Relaxed structures: R-3m KLaO2(0001) on P63mc InN(0001)A

4 cells of KLaO2(0001) on 4 of InN(0001)A, with [2-1-10] along [11-20]; the film is strained by −4.4% and −4.4% in the plane and +3.1% along its normal. The learned potential PET-MAD placed the film on the substrate, for up to three pairs of terminations. DFT then relaxed up to 6 Å on each side of the interface, with the rest of the substrate held and the rest of the film rigid, and the same atoms of each slab alone.

The interface (32 In, 12 K, 12 La, 32 N and 24 O atoms), relaxed in r2SCAN+rVV10:
112
Lattice="7.0808 0 0 -3.5404 6.1322 0 0 0 56" pbc="T T F"
N 3.545 2.076 6.507
N -1.799 5.09 6.511
N 1.802 5.083 6.515
In 1.969 0.907 7.128
In 5.117 0.903 7.126
In 3.544 4.084 7.091
In -0.001 4.304 7.127
N 1.759 1.03 9.284
N 5.324 1.029 9.281
N 0 4.071 9.283
N 3.54 4.085 9.311
In 0 2.042 9.981
In 3.541 2.064 9.964
In -1.789 5.098 9.963
In 1.789 5.098 9.962
N 0 2.044 12.13
N 3.54 2.044 12.13
N -1.77 5.11 12.13
N 1.77 5.11 12.13
In 1.77 1.022 12.824
In 5.311 1.022 12.824
In 0 4.088 12.824
In 3.54 4.088 12.824
N 1.77 1.022 14.992
N 5.311 1.022 14.992
N 0 4.088 14.992
N 3.54 4.088 14.992
In 0 2.044 15.686
In 3.54 2.044 15.686
In -1.77 5.11 15.686
In 1.77 5.11 15.686
N 0 2.044 17.853
N 3.54 2.044 17.853
N -1.77 5.11 17.853
N 1.77 5.11 17.853
In 1.77 1.022 18.547
In 5.311 1.022 18.547
In 0 4.088 18.547
In 3.54 4.088 18.547
N 1.77 1.022 20.715
N 5.311 1.022 20.715
N 0 4.088 20.715
N 3.54 4.088 20.715
In 0 2.044 21.409
In 3.54 2.044 21.409
In -1.77 5.11 21.409
In 1.77 5.11 21.409
N -0.047 2.018 23.594
N 3.584 2.019 23.593
N -1.774 5.113 23.569
N 1.769 5.164 23.594
In 1.769 1.049 24.189
In 0.017 4.078 24.18
In 3.517 4.076 24.189
In 5.307 1.024 24.477
N 1.766 1.02 26.346
N -0.019 4.099 26.333
N 3.54 4.093 26.346
In -1.781 5.116 26.676
N 5.303 1.026 26.821
In 3.373 2.141 27.302
In 0.151 2.151 27.275
In 1.753 4.925 27.275
N 1.759 3.071 28.538
K 1.103 1.508 30.865
K 2.786 4.413 30.865
O -2.41 5.473 32.539
O 2.902 2.405 32.595
O -0.441 2.306 32.763
O 1.316 5.349 32.763
La 3.013 0.291 33.707
La 4.788 3.366 33.709
La 6.553 0.297 34
La 1.241 3.364 34.054
O 4.719 1.356 35.101
O -0.599 4.426 35.124
O 1.288 1.282 35.231
O 3.067 4.364 35.232
K -0.528 2.341 37.061
K 3.013 2.341 37.061
K -2.298 5.407 37.061
K 1.243 5.407 37.061
O 3.011 0.296 38.964
O 6.552 0.296 38.964
O 1.241 3.362 38.964
O 4.782 3.362 38.964
La 1.243 1.318 40.24
La 4.783 1.318 40.24
La -0.527 4.384 40.24
La 3.013 4.384 40.24
O -0.527 2.34 41.517
O 3.013 2.34 41.517
O -2.297 5.406 41.517
O 1.243 5.406 41.517
K 3.013 0.297 43.419
K 6.553 0.297 43.419
K 1.243 3.363 43.419
K 4.783 3.363 43.419
O 1.196 1.345 45.243
O 2.966 4.411 45.243
O 4.847 1.282 45.347
O -0.464 4.348 45.347
La 3.02 2.336 46.44
La -2.29 5.402 46.44
La -0.527 2.338 46.74
La 1.243 5.404 46.74
O 2.957 0.332 47.718
O 4.727 3.398 47.718
O 6.665 0.231 47.924
O 1.354 3.297 47.924
K 1.427 1.212 49.523
K 3.197 4.278 49.523

The strained slab of R-3m KLaO2(0001) alone (12 K, 12 La and 24 O atoms), relaxed in r2SCAN+rVV10:
48
Lattice="7.0808 0 0 -3.5404 6.1322 0 0 0 32" pbc="T T F"
K 1.033 1.435 6.737
K 2.804 4.501 6.737
O 2.87 2.419 8.256
O -2.441 5.485 8.256
O -0.465 2.3 8.502
O 1.305 5.366 8.502
La 3.006 0.296 9.468
La 4.776 3.363 9.468
La 6.542 0.299 9.807
La 1.232 3.365 9.807
O 4.699 1.363 10.85
O -0.612 4.429 10.85
O 1.294 1.285 10.982
O 3.064 4.351 10.982
K -0.533 2.34 12.823
K 3.007 2.34 12.823
K -2.303 5.407 12.823
K 1.237 5.407 12.823
O 3.006 0.296 14.726
O 6.546 0.296 14.726
O 1.236 3.362 14.726
O 4.776 3.362 14.726
La 1.237 1.317 16.003
La 4.778 1.317 16.003
La -0.533 4.383 16.003
La 3.007 4.383 16.003
O -0.533 2.34 17.279
O 3.008 2.34 17.279
O -2.303 5.406 17.279
O 1.238 5.406 17.279
K 3.007 0.296 19.181
K 6.548 0.296 19.181
K 1.237 3.362 19.181
K 4.777 3.362 19.181
O 1.191 1.344 21.005
O 2.961 4.411 21.005
O 4.841 1.281 21.109
O -0.469 4.347 21.109
La 3.015 2.335 22.202
La -2.296 5.401 22.202
La -0.532 2.338 22.502
La 1.238 5.404 22.502
O 2.952 0.332 23.48
O 4.722 3.398 23.48
O 6.659 0.231 23.686
O 1.349 3.297 23.686
K 1.422 1.212 25.285
K 3.192 4.278 25.285

The interface (32 In, 12 K, 12 La, 32 N and 24 O atoms), relaxed in r2SCAN+rVV10:
112
Lattice="7.0808 0 0 -3.5404 6.1322 0 0 0 57.6" pbc="T T F"
In 5.3 1.017 7.1
N 5.31 1.019 9.291
N 1.77 1.018 9.505
N -0.001 4.084 9.5
N 3.542 4.084 9.506
In -1.77 5.106 9.913
In 0.01 2.048 9.968
In 3.529 2.047 9.971
In 1.77 5.094 9.97
N -0.009 2.038 12.168
N 3.55 2.038 12.171
N -1.771 5.11 12.155
N 1.77 5.12 12.17
In 1.77 1.017 12.788
In 5.311 1.021 12.82
In -0.004 4.089 12.788
In 3.545 4.089 12.788
N 1.77 1.022 14.977
N 5.311 1.022 14.977
N 0 4.088 14.977
N 3.54 4.088 14.977
In 0 2.044 15.671
In 3.54 2.044 15.671
In -1.77 5.11 15.671
In 1.77 5.11 15.671
N 0 2.044 17.838
N 3.54 2.044 17.838
N -1.77 5.11 17.838
N 1.77 5.11 17.838
In 1.77 1.022 18.532
In 5.311 1.022 18.532
In 0 4.088 18.532
In 3.54 4.088 18.532
N 1.77 1.022 20.7
N 5.311 1.022 20.7
N 0 4.088 20.7
N 3.54 4.088 20.7
In 0 2.044 21.394
In 3.54 2.044 21.394
In -1.77 5.11 21.394
In 1.77 5.11 21.394
N 0 2.044 23.561
N 3.54 2.044 23.561
N -1.77 5.11 23.561
N 1.77 5.11 23.561
In 1.77 1.022 24.256
In 5.311 1.022 24.256
In 0 4.088 24.256
In 3.54 4.088 24.256
N 5.313 1.027 26.403
N 1.771 1.051 26.445
N 0.019 4.079 26.45
N 3.528 4.082 26.456
In -1.763 5.122 26.977
In 1.769 5.161 27.15
In -0.037 2.022 27.16
In 3.581 2.019 27.155
N -1.757 5.134 29.224
N -0.043 2.025 29.347
N 3.588 2.029 29.343
N 1.775 5.161 29.336
In 1.774 1.065 29.648
In 0.022 4.083 29.611
In 3.537 4.09 29.573
K 5.307 1.02 31.287
K 1.866 3.236 32.091
O 1.874 1.282 33.593
O 0.187 4.222 33.605
O 3.546 4.213 33.618
O 5.407 1.189 33.816
La -1.674 5.28 34.568
La 0.094 2.212 34.946
La 3.642 2.212 34.96
La 1.867 5.286 34.977
O 0.156 0.145 36.137
O 3.579 0.142 36.142
O -1.669 3.299 36.13
O 1.865 3.234 36.263
K 1.868 1.195 38.06
K 5.408 1.195 38.06
K 0.098 4.261 38.06
K 3.638 4.261 38.06
O 0.096 2.216 39.964
O 3.637 2.216 39.964
O -1.674 5.282 39.964
O 1.867 5.282 39.964
La 0.098 0.172 41.24
La 3.638 0.172 41.24
La -1.672 3.238 41.24
La 1.868 3.238 41.24
O 1.869 1.194 42.517
O 5.409 1.194 42.517
O 0.098 4.26 42.517
O 3.639 4.26 42.517
K 0.098 2.217 44.418
K 3.638 2.217 44.418
K -1.672 5.283 44.418
K 1.868 5.283 44.418
O 0.051 0.199 46.243
O 1.821 3.265 46.243
O 3.702 0.136 46.347
O -1.609 3.202 46.347
La 1.875 1.19 47.44
La 3.646 4.256 47.44
La 5.409 1.192 47.739
La 0.099 4.258 47.739
O 3.583 2.252 48.717
O -1.728 5.319 48.717
O 0.209 2.151 48.923
O 1.98 5.217 48.923
K 0.283 0.066 50.522
K 2.053 3.132 50.522
